Relaxed crystal structures

AlHSe (P3m1), relaxed in r2SCAN+rVV10:
{"group": "P3m1", "cell": {"a": 3.76, "c": 5.184}, "sites": [["Al", "1a", 0, 0, 0.199], ["H", "1a", 0, 0, 0.5028], ["Se", "1b", "1/3", "2/3", -0.0117]]}

SiAsH (P3m1), relaxed in r2SCAN+rVV10:
{"group": "P3m1", "cell": {"a": 3.658, "c": 5.001}, "sites": [["Si", "1a", 0, 0, 0.211], ["H", "1a", 0, 0, 0.5086], ["As", "1b", "1/3", "2/3", -0.0001]]}

GePH (P3m1), relaxed in r2SCAN+rVV10:
{"group": "P3m1", "cell": {"a": 3.606, "c": 4.946}, "sites": [["Ge", "1a", 0, 0, 0.206], ["H", "1a", 0, 0, 0.516], ["P", "1b", "1/3", "2/3", -0.003]]}
